Relaxed crystal structures

YTi2Ga4 (I4/mmm), relaxed in r2SCAN:
{"group": "I4/mmm", "cell": {"a": 6.68, "c": 5.547}, "sites": [["Y", "2a", 0, 0, 0], ["Ti", "4d", 0, 0.5, 0.25], ["Ga", "8h", 0.3057, 0.3057, 0]]}

YTi2Ga4 (I4/mmm), relaxed in PBEsol:
{"group": "I4/mmm", "cell": {"a": 6.675, "c": 5.388}, "sites": [["Y", "2a", 0, 0, 0], ["Ti", "4d", 0, 0.5, 0.25], ["Ga", "8h", 0.3032, 0.3032, 0]]}

Ti5Re4Zn (P4/mmm), relaxed in r2SCAN:
{"group": "P4/mmm", "cell": {"a": 3.132, "c": 15.407}, "sites": [["Ti", "1a", 0, 0, 0], ["Ti", "2g", 0, 0, 0.1999], ["Ti", "2g", 0, 0, 0.394], ["Re", "2h", 0.5, 0.5, 0.1], ["Re", "2h", 0.5, 0.5, 0.3026], ["Zn", "1d", 0.5, 0.5, 0.5]]}

Ti5Re4Zn (R-3m), relaxed in r2SCAN:
{"group": "R-3m", "cell": {"a": 4.389, "c": 26.986}, "sites": [["Zn", "3a", 0, 0, 0], ["Ti", "6c", 0, 0, 0.1013], ["Re", "6c", 0, 0, 0.2006], ["Ti", "6c", 0, 0, 0.2979], ["Re", "6c", 0, 0, 0.3981], ["Ti", "3b", 0, 0, 0.5]]}

Ti5WRe4 (R-3m), relaxed in r2SCAN:
{"group": "R-3m", "cell": {"a": 4.407, "c": 26.966}, "sites": [["W", "3a", 0, 0, 0], ["Ti", "6c", 0, 0, 0.1017], ["Re", "6c", 0, 0, 0.2], ["Ti", "6c", 0, 0, 0.2988], ["Re", "6c", 0, 0, 0.3987], ["Ti", "3b", 0, 0, 0.5]]}
